Relaxed structures from a DFT study of CH3 on Se's site in free-standing monolayer 2H-WSe2

They can include metastable forms and reference structures, such as a clean host or a free molecule. Learned potentials proposed many of the starting structures, and made any amorphous part.

A slab (CH3Se71W36, net moment 1 μB), relaxed in HSE06:
111
Lattice="19.7233 0 0 -9.8616 17.0809 0 0 0 19" pbc="T T F"
Se 0 1.898 6.061
Se 3.292 1.894 6.223
Se 16.423 1.898 6.206
Se -1.649 4.754 6.211
Se 1.648 4.763 6.203
Se -0.001 7.606 6.246
Se -8.214 16.13 6.224
Se -4.916 16.123 6.242
Se 4.918 16.126 6.246
Se 8.204 16.118 6.2
Se 6.574 1.9 6.266
Se 9.862 1.9 6.278
Se 13.142 1.899 6.259
Se 4.938 4.748 6.254
Se 8.218 4.744 6.28
Se 11.502 4.747 6.278
Se 14.788 4.748 6.259
Se -3.292 7.597 6.26
Se 3.288 7.593 6.266
Se 6.576 7.595 6.278
Se 9.862 7.591 6.284
Se 13.146 7.593 6.279
Se -4.932 10.438 6.278
Se -1.647 10.442 6.272
Se 1.643 10.445 6.268
Se 4.932 10.438 6.276
Se 8.216 10.435 6.277
Se 11.505 10.438 6.281
Se -6.576 13.283 6.265
Se -3.288 13.285 6.274
Se -0.001 13.285 6.274
Se 3.281 13.281 6.268
Se 6.573 13.283 6.265
Se 9.863 13.277 6.255
Se -1.644 16.132 6.274
Se 1.638 16.133 6.271
W -0.026 0.086 7.823
W -1.572 2.8 7.818
W 1.558 2.823 7.825
W 6.563 0 7.925
W 9.859 0.001 7.936
W 13.153 0.003 7.921
W 16.451 0.004 7.875
W 8.213 2.843 7.937
W 11.511 2.847 7.936
W 14.808 2.838 7.903
W 4.911 2.851 7.908
W -3.273 5.686 7.904
W 0.006 5.684 7.877
W 3.277 5.67 7.904
W 6.567 5.694 7.934
W 9.86 5.692 7.944
W 13.152 5.691 7.934
W -4.927 8.535 7.937
W -1.644 8.533 7.922
W 1.638 8.542 7.922
W 4.926 8.537 7.936
W 8.218 8.54 7.943
W 11.506 8.542 7.944
W -6.573 11.393 7.938
W -3.289 11.389 7.937
W -0.001 11.386 7.934
W 3.286 11.387 7.934
W 6.576 11.392 7.935
W 9.856 11.393 7.934
W -4.939 14.244 7.926
W -1.643 14.234 7.936
W 1.645 14.236 7.934
W 4.927 14.237 7.921
W 11.494 14.249 7.908
W 8.231 14.255 7.903
W -6.564 17.076 7.886
C 0.012 1.893 8.923
Se 3.196 1.904 9.527
Se 16.523 1.902 9.527
Se -1.603 4.665 9.525
Se 1.604 4.675 9.538
Se -8.27 16.209 9.524
Se 8.258 16.2 9.538
Se 6.544 1.901 9.585
Se 9.863 1.898 9.598
Se 13.176 1.898 9.585
Se 4.909 4.733 9.581
Se 8.208 4.741 9.599
Se 11.512 4.742 9.6
Se 14.818 4.729 9.572
Se -3.274 7.568 9.586
Se 0 7.56 9.568
Se 3.271 7.565 9.579
Se 6.566 7.589 9.6
Se 9.862 7.591 9.606
Se 13.155 7.586 9.6
Se -4.93 10.437 9.599
Se -1.644 10.428 9.592
Se 1.642 10.432 9.594
Se 4.93 10.439 9.596
Se 8.216 10.446 9.601
Se 11.503 10.449 9.599
Se -6.592 13.309 9.586
Se -3.296 13.292 9.593
Se 0.001 13.285 9.596
Se 3.292 13.29 9.593
Se 6.588 13.312 9.578
Se 9.86 13.311 9.579
Se -4.952 16.144 9.583
Se -1.654 16.136 9.593
Se 1.652 16.137 9.592
Se 4.959 16.149 9.565
H 0.01 1.892 10.01
H -0.712 2.91 12.569
H -0.378 2.357 12.939

A slab (CH3Se71W36, charge +1), relaxed in HSE06:
111
Lattice="19.7233 0 0 -9.8616 17.0809 0 0 0 19" pbc="T T F"
Se 0.007 1.903 7.507
Se 6.576 1.895 7.546
Se 9.868 1.894 7.54
Se 13.161 1.895 7.546
Se 4.935 4.738 7.549
Se 8.224 4.741 7.544
Se 11.513 4.741 7.543
Se 14.801 4.738 7.548
Se -3.281 7.578 7.549
Se 0.007 7.574 7.55
Se 3.294 7.578 7.55
Se 6.582 7.585 7.545
Se 9.868 7.587 7.542
Se 13.155 7.585 7.545
Se -4.927 10.431 7.542
Se -1.638 10.426 7.543
Se 1.651 10.426 7.543
Se 4.94 10.431 7.543
Se 8.226 10.434 7.543
Se 11.51 10.434 7.543
Se -6.575 13.284 7.543
Se -3.283 13.277 7.54
Se 0.007 13.276 7.539
Se 3.296 13.277 7.54
Se 6.588 13.284 7.544
Se 9.868 13.283 7.543
Se -4.927 16.127 7.54
Se -1.638 16.127 7.539
Se 1.652 16.127 7.54
Se 4.94 16.126 7.541
Se 3.283 1.9 7.554
Se 16.454 1.9 7.554
Se -1.639 4.716 7.568
Se 1.652 4.716 7.568
Se -8.227 16.14 7.55
Se 8.239 16.14 7.551
W 0.006 0.057 9.205
W -1.607 2.802 9.221
W 1.621 2.802 9.22
W 4.935 2.845 9.215
W 8.225 2.842 9.204
W 11.512 2.842 9.204
W 14.802 2.845 9.215
W 0.006 5.678 9.219
W 3.299 5.682 9.218
W 6.581 5.687 9.209
W 9.868 5.69 9.205
W 13.156 5.687 9.209
W 16.437 5.682 9.218
W -4.926 8.534 9.207
W -1.637 8.529 9.208
W 1.65 8.529 9.209
W 4.939 8.534 9.207
W 8.226 8.536 9.206
W 11.511 8.536 9.205
W -6.57 11.384 9.204
W -3.283 11.379 9.202
W 0.007 11.378 9.202
W 3.296 11.379 9.203
W 6.584 11.384 9.205
W 9.868 11.385 9.206
W -8.22 14.236 9.208
W -4.927 14.23 9.202
W -1.638 14.227 9.2
W 1.651 14.227 9.2
W 4.941 14.23 9.203
W 8.233 14.236 9.208
W -6.57 17.077 9.205
W -3.283 17.074 9.203
W 0.007 17.076 9.201
W 3.297 17.074 9.204
W 6.583 17.076 9.205
C 0.006 1.796 10.596
Se 3.31 1.875 10.875
Se 6.587 1.889 10.868
Se 9.868 1.891 10.865
Se 13.15 1.889 10.868
Se 16.427 1.875 10.875
Se -1.64 4.745 10.875
Se 1.652 4.744 10.876
Se 4.945 4.74 10.88
Se 8.227 4.739 10.868
Se 11.509 4.739 10.868
Se 14.792 4.741 10.88
Se -3.284 7.59 10.872
Se 0.006 7.587 10.875
Se 3.297 7.589 10.873
Se 6.584 7.588 10.869
Se 9.868 7.587 10.868
Se 13.153 7.588 10.869
Se -4.926 10.435 10.866
Se -1.638 10.433 10.865
Se 1.651 10.433 10.866
Se 4.94 10.435 10.867
Se 8.225 10.434 10.868
Se 11.511 10.434 10.867
Se -6.571 13.283 10.866
Se -3.281 13.279 10.862
Se 0.007 13.278 10.862
Se 3.294 13.279 10.863
Se 6.584 13.283 10.866
Se 9.868 13.281 10.871
Se -8.22 16.142 10.865
Se -4.923 16.123 10.866
Se -1.636 16.124 10.862
Se 1.65 16.124 10.863
Se 4.937 16.123 10.867
Se 8.233 16.141 10.865
H -0.858 2.463 10.959
H 0.875 2.456 10.958
H 0.005 1.169 11.493

A slab (CH3Se71W36, net moment 1 μB), relaxed in HSE06:
111
Lattice="19.7233 0 0 -9.8616 17.0809 0 0 0 19" pbc="T T F"
Se -0.005 1.897 7.44
Se 6.56 1.893 7.448
Se 9.849 1.891 7.429
Se 13.128 1.888 7.41
Se 16.387 1.87 7.36
Se 8.207 4.739 7.438
Se 11.492 4.741 7.418
Se 14.782 4.748 7.4
Se -1.646 4.789 7.355
Se -3.29 7.602 7.407
Se 0.012 7.581 7.431
Se 3.289 7.573 7.448
Se 6.57 7.584 7.444
Se 9.854 7.59 7.43
Se 13.142 7.595 7.415
Se -4.929 10.439 7.421
Se -1.636 10.435 7.425
Se 1.652 10.431 7.438
Se 4.936 10.434 7.445
Se 8.216 10.438 7.441
Se 11.501 10.44 7.43
Se -6.571 13.284 7.433
Se -3.283 13.283 7.431
Se 0.006 13.279 7.433
Se 3.296 13.28 7.44
Se 6.589 13.293 7.45
Se 9.86 13.289 7.443
Se -4.931 16.132 7.443
Se -1.645 16.128 7.436
Se 1.645 16.124 7.43
Se 4.943 16.123 7.435
Se 3.256 1.9 7.482
Se 1.654 4.689 7.472
Se 4.925 4.731 7.453
Se -8.222 16.143 7.471
Se 8.266 16.154 7.474
W 18.014 2.881 8.954
W 13.151 -0.001 9.084
W 16.448 0.009 9.09
W 4.928 2.842 9.123
W 8.214 2.841 9.099
W 11.5 2.843 9.081
W 14.78 2.843 9.053
W -3.286 5.696 9.054
W -0.002 5.673 9.084
W 3.291 5.679 9.118
W 6.571 5.687 9.108
W 9.859 5.69 9.089
W 13.143 5.693 9.069
W -1.645 8.532 9.08
W 1.644 8.532 9.1
W 4.931 8.534 9.106
W 8.218 8.537 9.099
W 11.504 8.538 9.086
W 14.792 8.537 9.077
W -6.57 11.381 9.088
W -3.283 11.38 9.086
W 0.004 11.38 9.093
W 3.291 11.383 9.103
W 6.579 11.389 9.106
W 9.864 11.386 9.1
W -4.924 14.228 9.097
W -1.639 14.227 9.094
W 1.648 14.229 9.095
W 4.936 14.234 9.103
W 8.233 14.243 9.115
W 11.512 14.218 9.103
W -6.564 17.065 9.122
W -3.285 17.073 9.105
W 0.002 17.076 9.092
W 0.047 0.059 9.16
W 1.596 2.794 9.158
Se 13.154 1.903 10.736
Se 16.449 1.922 10.708
Se -1.651 4.698 10.71
Se 11.511 4.742 10.741
Se 14.794 4.741 10.715
Se -3.289 7.575 10.734
Se -0.011 7.575 10.745
Se 13.152 7.583 10.739
Se -4.926 10.426 10.745
Se -1.643 10.425 10.747
C 0.219 1.585 10.804
Se 3.297 1.88 10.786
Se 6.584 1.888 10.769
Se 9.867 1.894 10.752
H 0.513 2.684 10.811
Se 4.936 4.741 10.782
Se 8.224 4.74 10.76
Se 1.633 4.756 10.776
Se 3.285 7.59 10.768
Se 6.578 7.589 10.765
Se 9.867 7.587 10.753
Se 1.642 10.432 10.76
Se 4.934 10.437 10.765
Se 8.223 10.434 10.763
Se 11.512 10.43 10.752
Se -6.562 13.267 10.758
Se -3.28 13.272 10.753
Se 0.004 13.278 10.755
Se 3.29 13.284 10.762
Se 6.58 13.291 10.768
Se 9.868 13.277 10.77
Se -8.189 16.087 10.775
Se -4.914 16.114 10.773
Se -1.634 16.123 10.758
Se 1.651 16.132 10.752
Se 4.938 16.143 10.751
Se 8.231 16.159 10.77
H -0.79 1.755 11.18
H 0.805 1.206 11.645

A slab (CH3Se71W36, net moment 1 μB), relaxed in HSE06:
111
Lattice="19.7233 0 0 -9.8616 17.0809 0 0 0 19" pbc="T T F"
Se -0.089 1.949 7.495
Se 3.284 1.869 7.636
Se 6.581 1.882 7.645
Se 16.407 1.914 7.637
Se 4.924 4.732 7.644
Se -1.672 4.762 7.637
Se 1.63 4.752 7.607
Se 14.775 4.755 7.649
Se 0 7.596 7.642
Se -6.558 13.287 7.645
Se 9.87 13.297 7.644
Se -8.195 16.149 7.636
Se -4.831 16.074 7.559
Se 4.927 16.13 7.642
Se 8.205 16.141 7.607
Se 9.863 1.895 7.653
Se 13.138 1.901 7.653
Se 8.211 4.74 7.659
Se 11.495 4.749 7.659
Se -3.295 7.599 7.653
Se 3.29 7.577 7.657
Se 6.573 7.588 7.659
Se 9.856 7.595 7.66
Se 13.14 7.598 7.659
Se -4.927 10.438 7.653
Se -1.63 10.43 7.652
Se 1.657 10.43 7.654
Se 4.94 10.433 7.66
Se 8.221 10.441 7.659
Se 11.506 10.447 7.659
Se -3.258 13.261 7.652
Se 0.022 13.272 7.651
Se 3.301 13.277 7.654
Se 6.588 13.29 7.657
Se -1.608 16.118 7.652
Se 1.658 16.124 7.652
W -0.064 0.117 9.245
H 1.543 1.007 9.194
W 1.511 2.844 9.245
W 13.157 0 9.312
W 16.439 0.006 9.29
W -1.634 2.841 9.277
W 4.93 2.835 9.294
W 8.215 2.834 9.313
W 11.499 2.848 9.317
W 14.779 2.859 9.311
W -0.003 5.688 9.29
W 3.265 5.66 9.303
W 6.561 5.686 9.315
W 9.853 5.696 9.321
W 13.141 5.698 9.319
W 16.419 5.699 9.311
W -4.935 8.545 9.317
W -1.64 8.534 9.312
W 1.645 8.529 9.312
W 4.931 8.532 9.32
W 8.215 8.542 9.322
W 11.499 8.547 9.321
W -6.564 11.396 9.313
W -3.273 11.37 9.314
W 0.015 11.377 9.316
W 3.299 11.381 9.318
W 6.583 11.391 9.32
W 9.862 11.403 9.315
W -8.208 14.241 9.294
W -4.895 14.238 9.303
W -1.617 14.219 9.312
W 1.66 14.227 9.316
W 4.942 14.239 9.312
W 8.236 14.271 9.303
W -6.379 16.968 9.279
W -3.273 17.048 9.303
W 0.022 17.077 9.314
C 0.026 1.883 10.492
Se 3.231 1.871 10.903
H -0.899 2.417 10.947
Se -8.222 16.194 10.903
Se 6.561 1.88 10.962
Se 9.859 1.893 10.978
Se 13.145 1.898 10.975
Se 16.426 1.896 10.95
Se 1.604 4.684 10.96
Se 4.91 4.716 10.966
Se 8.205 4.735 10.975
Se 11.497 4.746 10.98
Se 14.784 4.75 10.98
Se -1.647 4.754 10.95
Se -3.29 7.595 10.975
Se 0.002 7.575 10.968
Se 3.28 7.561 10.969
Se 6.57 7.582 10.981
Se 9.857 7.594 10.983
Se 13.143 7.598 10.98
Se -4.928 10.443 10.978
Se -1.63 10.427 10.977
Se 1.655 10.425 10.977
Se 4.939 10.434 10.981
Se 8.224 10.447 10.981
Se 11.508 10.454 10.975
Se -6.566 13.306 10.962
Se -3.266 13.269 10.969
Se 0.019 13.274 10.979
Se 3.304 13.282 10.977
Se 6.598 13.307 10.969
Se 9.876 13.317 10.966
Se -4.854 16.088 11.03
Se -1.619 16.122 10.969
Se 1.66 16.126 10.977
Se 4.946 16.138 10.968
Se 8.25 16.197 10.96
H 0.38 1.678 11.505

A slab (CH3Se71W36, charge -1), relaxed in HSE06:
111
Lattice="19.7233 0 0 -9.8616 17.0809 0 0 0 19" pbc="T T F"
Se -0.001 1.867 7.302
Se 16.42 1.896 7.317
Se -1.664 4.799 7.265
Se 14.774 4.756 7.335
Se -3.295 7.611 7.339
Se 0.009 7.6 7.346
Se 6.556 1.899 7.394
Se 9.85 1.902 7.379
Se 13.136 1.898 7.352
Se 1.641 4.668 7.425
Se 4.919 4.734 7.402
Se 8.201 4.743 7.391
Se 11.488 4.747 7.365
Se 3.281 7.565 7.391
Se 6.563 7.587 7.394
Se 9.847 7.594 7.377
Se 13.137 7.603 7.355
Se -4.933 10.449 7.359
Se 1.653 10.444 7.375
Se 4.932 10.438 7.389
Se 8.211 10.443 7.388
Se 11.497 10.447 7.374
Se -1.639 10.453 7.356
Se -6.571 13.295 7.376
Se -3.286 13.299 7.372
Se 0.007 13.295 7.372
Se 3.299 13.293 7.384
Se 6.589 13.304 7.399
Se 9.856 13.295 7.384
Se -4.938 16.15 7.39
Se -1.647 16.142 7.384
Se 1.648 16.137 7.375
Se 4.951 16.139 7.376
Se -8.229 16.158 7.437
Se 8.27 16.165 7.43
Se 3.208 1.928 7.481
W -1.604 2.914 8.862
W 9.866 0.006 9.039
W 13.158 0.01 9.028
W 16.449 0.026 9.03
W 11.506 2.849 9.027
W 14.787 2.86 8.988
W -3.287 5.699 8.982
W -0.049 5.696 8.99
W 9.855 5.696 9.038
W 13.142 5.703 9.01
W -4.933 8.545 9.012
W -1.644 8.547 9.004
W 1.636 8.541 9.031
W 8.213 8.543 9.046
W 11.501 8.544 9.029
W -6.569 11.388 9.029
W -3.286 11.391 9.022
W 0.001 11.393 9.027
W 3.289 11.394 9.043
W 9.86 11.394 9.044
W -4.924 14.242 9.042
W -1.638 14.237 9.036
W 1.648 14.24 9.038
W 11.507 14.213 9.048
W 4.936 14.251 9.048
W 6.572 0.002 9.055
W 0.055 0.111 9.13
W 1.444 2.76 9.132
W 8.211 2.842 9.05
W 4.942 2.858 9.073
W 3.292 5.677 9.065
W 6.562 5.69 9.058
W 4.919 8.538 9.05
W 6.573 11.394 9.051
W 8.239 14.242 9.063
W -6.564 17.063 9.081
Se 16.512 1.966 10.613
Se -1.639 4.7 10.646
Se 3.262 1.905 10.717
Se 6.581 1.892 10.728
Se 9.872 1.902 10.699
Se 13.173 1.914 10.679
Se 4.924 4.746 10.735
Se 8.22 4.746 10.707
Se 11.513 4.749 10.685
Se 1.579 4.756 10.707
Se 14.8 4.751 10.651
Se -3.283 7.58 10.661
Se -0.021 7.579 10.667
Se 3.265 7.59 10.707
Se 6.568 7.596 10.711
Se 9.864 7.594 10.698
Se 13.154 7.592 10.678
Se -4.924 10.432 10.682
Se -1.645 10.432 10.678
Se 1.636 10.439 10.693
Se 4.925 10.441 10.708
Se 8.218 10.441 10.706
Se 11.511 10.437 10.692
Se -6.56 13.271 10.7
Se -3.28 13.28 10.692
Se 0.004 13.286 10.694
Se 3.29 13.295 10.703
Se 6.577 13.299 10.711
Se 9.868 13.279 10.72
Se -8.186 16.079 10.72
Se -4.913 16.122 10.727
Se -1.633 16.131 10.702
Se 1.657 16.143 10.694
Se 4.946 16.163 10.695
Se 8.228 16.165 10.712
C 0.265 1.494 10.906
H 0.548 2.582 10.923
H -0.76 1.631 11.245
H 0.856 1.084 11.735

A slab (CH3Se71W36, charge +1), relaxed in rev-vdW-DF2:
111
Lattice="19.8263 0 0 -9.9132 17.1701 0 0 0 19" pbc="T T F"
Se -0.031 1.926 7.486
Se 3.34 1.925 7.573
Se 6.621 1.912 7.62
Se 9.917 1.911 7.632
Se 13.217 1.911 7.632
Se 16.519 1.919 7.62
Se -1.663 4.766 7.62
Se 1.648 4.778 7.598
Se 4.962 4.783 7.622
Se 8.263 4.774 7.634
Se 11.564 4.773 7.637
Se 14.866 4.772 7.629
Se -3.307 7.63 7.632
Se -0.002 7.636 7.623
Se 3.305 7.628 7.634
Se 6.61 7.635 7.637
Se 9.911 7.632 7.638
Se 13.214 7.63 7.637
Se -4.958 10.487 7.632
Se -1.652 10.492 7.633
Se 1.655 10.492 7.634
Se 4.958 10.492 7.64
Se 8.258 10.49 7.637
Se 11.562 10.489 7.634
Se -6.606 13.342 7.62
Se -3.302 13.35 7.628
Se 9.904 13.343 7.621
Se 0.003 13.353 7.632
Se 3.306 13.353 7.634
Se 6.611 13.355 7.634
Se -8.258 16.177 7.573
Se -4.942 16.208 7.6
Se -1.647 16.216 7.628
Se 1.653 16.217 7.633
Se 4.952 16.215 7.623
Se 8.251 16.216 7.597
W -0.017 0.059 9.246
H 1.673 0.942 9.19
W 1.593 2.847 9.246
W 6.602 0.002 9.3
W 9.914 0.004 9.313
W 13.222 0.003 9.312
W 16.53 0.004 9.292
W -1.6 2.831 9.28
W 4.962 2.871 9.292
W 8.261 2.863 9.312
W 11.567 2.864 9.317
W 14.873 2.867 9.311
W 0 5.715 9.292
W 3.292 5.704 9.304
W 6.607 5.725 9.315
W 9.913 5.725 9.32
W 13.219 5.723 9.319
W 16.519 5.718 9.311
W -1.652 8.58 9.312
W 1.65 8.579 9.312
W 4.955 8.581 9.32
W 8.26 8.585 9.322
W 11.564 8.585 9.32
W 14.868 8.582 9.317
W -6.609 11.446 9.312
W -3.307 11.444 9.313
W 0 11.445 9.315
W 3.306 11.446 9.318
W 9.911 11.447 9.315
W 6.612 11.45 9.32
W -4.962 14.313 9.3
W -1.653 14.309 9.31
W 1.654 14.309 9.315
W 4.961 14.313 9.312
W 8.271 14.328 9.304
W 11.56 14.299 9.292
W -6.592 17.16 9.271
C 0.095 1.853 10.489
H -0.84 2.393 10.949
Se 3.284 1.923 10.96
Se 6.6 1.909 10.985
Se 9.912 1.909 10.997
Se 13.222 1.908 10.995
Se 16.536 1.901 10.971
Se 1.623 4.711 10.971
Se -1.64 4.76 10.971
Se 4.948 4.765 10.987
Se 8.257 4.768 10.998
Se 11.566 4.77 11.001
Se 14.873 4.767 11
Se -3.303 7.627 10.995
Se 0.001 7.617 10.988
Se 3.296 7.612 10.992
Se 6.606 7.629 11.002
Se 9.913 7.632 11.004
Se 13.217 7.631 11.001
Se -4.958 10.493 10.997
Se -1.653 10.49 10.994
Se 1.652 10.488 10.996
Se 4.957 10.493 11
Se 8.261 10.496 11.002
Se 11.565 10.496 10.998
Se -6.614 13.362 10.985
Se -3.311 13.358 10.988
Se -0.001 13.355 10.995
Se 3.309 13.358 10.996
Se 6.621 13.372 10.992
Se 9.913 13.364 10.987
Se -8.284 16.226 10.96
Se -4.967 16.222 10.98
Se -1.659 16.22 10.988
Se 1.654 16.219 10.994
Se 4.969 16.223 10.988
Se 8.297 16.271 10.971
H 0.451 1.648 11.514

A slab (CH3Se71W36, net moment 1 μB), relaxed in rev-vdW-DF2:
111
Lattice="19.8263 0 0 -9.9132 17.1701 0 0 0 19" pbc="T T F"
Se 16.483 1.899 7.342
Se -1.664 4.802 7.335
Se -0.004 1.908 7.395
Se 6.593 1.907 7.422
Se 9.9 1.907 7.404
Se 13.199 1.906 7.385
Se 1.658 4.716 7.444
Se 4.949 4.759 7.425
Se 8.249 4.768 7.412
Se 11.552 4.771 7.394
Se 14.858 4.778 7.377
Se -3.309 7.641 7.384
Se 0.008 7.621 7.402
Se 3.303 7.616 7.419
Se 6.603 7.628 7.416
Se 9.904 7.634 7.404
Se 13.21 7.639 7.391
Se -4.957 10.496 7.397
Se -1.647 10.493 7.398
Se 1.659 10.49 7.409
Se 4.961 10.494 7.416
Se 8.258 10.498 7.413
Se 11.56 10.499 7.404
Se -6.605 13.358 7.406
Se -3.302 13.356 7.405
Se 0.005 13.354 7.406
Se 3.312 13.355 7.412
Se 6.623 13.369 7.422
Se 9.911 13.364 7.415
Se -8.267 16.232 7.446
Se -4.959 16.221 7.416
Se -1.655 16.217 7.41
Se 1.653 16.214 7.403
Se 4.971 16.217 7.407
Se 8.309 16.247 7.446
Se 3.268 1.916 7.459
W 18.134 2.891 8.959
W 9.915 0 9.086
W 13.221 0.005 9.078
W 16.535 0.024 9.081
W 4.954 2.862 9.116
W 8.255 2.86 9.093
W 11.56 2.863 9.076
W 14.858 2.866 9.051
W -3.304 5.726 9.054
W -0.014 5.7 9.073
W 3.307 5.713 9.109
W 6.603 5.721 9.1
W 9.909 5.725 9.084
W 13.21 5.728 9.067
W -1.655 8.58 9.073
W 1.65 8.58 9.09
W 4.954 8.583 9.097
W 8.259 8.587 9.092
W 11.562 8.587 9.081
W 14.868 8.584 9.073
W -6.606 11.445 9.082
W -3.302 11.443 9.08
W 0.002 11.444 9.085
W 3.306 11.447 9.093
W 6.612 11.454 9.097
W 9.914 11.451 9.092
W -8.255 14.295 9.095
W -4.952 14.308 9.091
W -1.649 14.306 9.087
W 1.656 14.309 9.087
W 4.961 14.315 9.094
W 8.276 14.324 9.107
W -6.6 17.159 9.115
W -3.304 17.167 9.099
W 0.046 0.078 9.152
W 1.584 2.805 9.151
Se 16.538 1.94 10.723
Se -1.656 4.721 10.729
Se 14.869 4.772 10.734
Se -3.306 7.619 10.75
C 0.21 1.607 10.815
Se 3.307 1.897 10.796
Se 6.616 1.901 10.784
Se 9.918 1.909 10.766
Se 13.223 1.917 10.752
H 0.53 2.704 10.847
Se 1.639 4.785 10.786
Se 4.959 4.77 10.794
Se 8.264 4.77 10.773
Se 11.568 4.772 10.757
Se -0.012 7.614 10.755
Se 3.299 7.634 10.778
Se 6.609 7.633 10.777
Se 9.915 7.632 10.767
Se 13.218 7.629 10.755
Se -4.953 10.485 10.759
Se -1.652 10.483 10.76
Se 1.649 10.49 10.77
Se 4.958 10.496 10.775
Se 8.263 10.495 10.774
Se 11.569 10.491 10.765
Se -6.597 13.341 10.771
Se -3.298 13.346 10.766
Se 0.004 13.351 10.767
Se 3.307 13.359 10.773
Se 6.613 13.367 10.778
Se 9.918 13.352 10.782
Se -8.235 16.177 10.785
Se -4.943 16.204 10.787
Se -1.643 16.212 10.771
Se 1.66 16.221 10.764
Se 4.967 16.235 10.762
Se 8.275 16.251 10.78
H -0.813 1.777 11.182
H 0.787 1.201 11.665

A slab (CH3Se71W36, charge -1), relaxed in rev-vdW-DF2:
111
Lattice="19.8263 0 0 -9.9132 17.1701 0 0 0 19" pbc="T T F"
Se -0.009 1.872 7.237
Se -1.668 4.805 7.241
Se 9.901 1.907 7.346
Se 13.204 1.903 7.319
Se 16.505 1.904 7.283
Se 11.551 4.768 7.333
Se 14.856 4.776 7.304
Se -3.309 7.642 7.31
Se 0.012 7.63 7.317
Se 9.902 7.63 7.344
Se 13.209 7.638 7.324
Se -4.957 10.498 7.329
Se -1.647 10.5 7.326
Se 1.661 10.494 7.343
Se 11.559 10.498 7.343
Se -6.604 13.363 7.344
Se -3.305 13.365 7.343
Se 0.005 13.36 7.341
Se 9.909 13.361 7.349
Se 1.655 16.216 7.342
Se 4.976 16.219 7.341
Se 6.591 1.904 7.357
Se 1.656 4.691 7.391
Se 4.95 4.758 7.366
Se 8.247 4.764 7.358
Se 3.299 7.606 7.355
Se 6.601 7.624 7.359
Se 4.959 10.49 7.355
Se 8.256 10.495 7.355
Se 3.314 13.358 7.35
Se 6.622 13.37 7.364
Se -8.281 16.245 7.411
Se -4.969 16.235 7.36
Se -1.658 16.222 7.354
Se 8.314 16.246 7.395
Se 3.217 1.944 7.459
W -1.605 2.903 8.855
W 6.604 0.001 9.043
W 9.917 0.001 9.026
W 13.227 0.005 9.014
W 16.533 0.026 9.013
W 8.253 2.851 9.037
W 11.567 2.859 9.014
W 14.863 2.869 8.976
W -3.299 5.721 8.973
W -0.038 5.714 8.982
W 3.318 5.71 9.05
W 6.6 5.718 9.043
W 9.91 5.722 9.024
W 13.214 5.727 8.998
W -4.955 8.584 9.002
W -1.651 8.583 8.995
W 1.646 8.58 9.019
W 4.946 8.58 9.036
W 8.258 8.585 9.032
W 11.563 8.584 9.016
W -6.602 11.445 9.017
W -3.302 11.446 9.011
W 0.001 11.448 9.016
W 3.306 11.449 9.03
W 6.608 11.452 9.036
W 9.913 11.451 9.03
W -4.952 14.315 9.031
W -1.648 14.308 9.024
W 1.656 14.31 9.025
W 4.961 14.321 9.033
W 8.282 14.31 9.049
W 11.566 14.281 9.035
W 0.047 0.142 9.118
W 1.415 2.774 9.114
W 4.977 2.872 9.058
W -6.604 17.153 9.07
Se 16.592 1.967 10.623
Se 3.27 1.926 10.716
Se 6.615 1.899 10.738
Se 9.923 1.908 10.706
Se 13.24 1.918 10.687
Se -1.64 4.709 10.652
Se 1.602 4.776 10.714
Se 4.955 4.769 10.739
Se 8.265 4.767 10.713
Se 11.575 4.769 10.692
Se 14.879 4.77 10.659
Se -3.297 7.612 10.671
Se -0.017 7.61 10.677
Se 3.286 7.628 10.715
Se 6.605 7.633 10.716
Se 9.917 7.63 10.704
Se 13.224 7.627 10.686
Se -4.949 10.482 10.69
Se -1.652 10.481 10.686
Se 1.646 10.489 10.701
Se 4.953 10.493 10.713
Se 8.262 10.493 10.712
Se 11.572 10.488 10.7
Se -6.595 13.338 10.709
Se -3.298 13.346 10.701
Se 9.919 13.346 10.728
Se 0.004 13.351 10.702
Se 3.306 13.36 10.71
Se 6.61 13.366 10.716
Se -8.238 16.164 10.723
Se -4.944 16.208 10.736
Se -1.643 16.212 10.709
Se 1.665 16.222 10.701
Se 4.974 16.243 10.7
Se 8.273 16.247 10.713
C 0.246 1.504 10.925
H 0.539 2.597 10.947
H -0.792 1.635 11.26
H 0.838 1.082 11.763
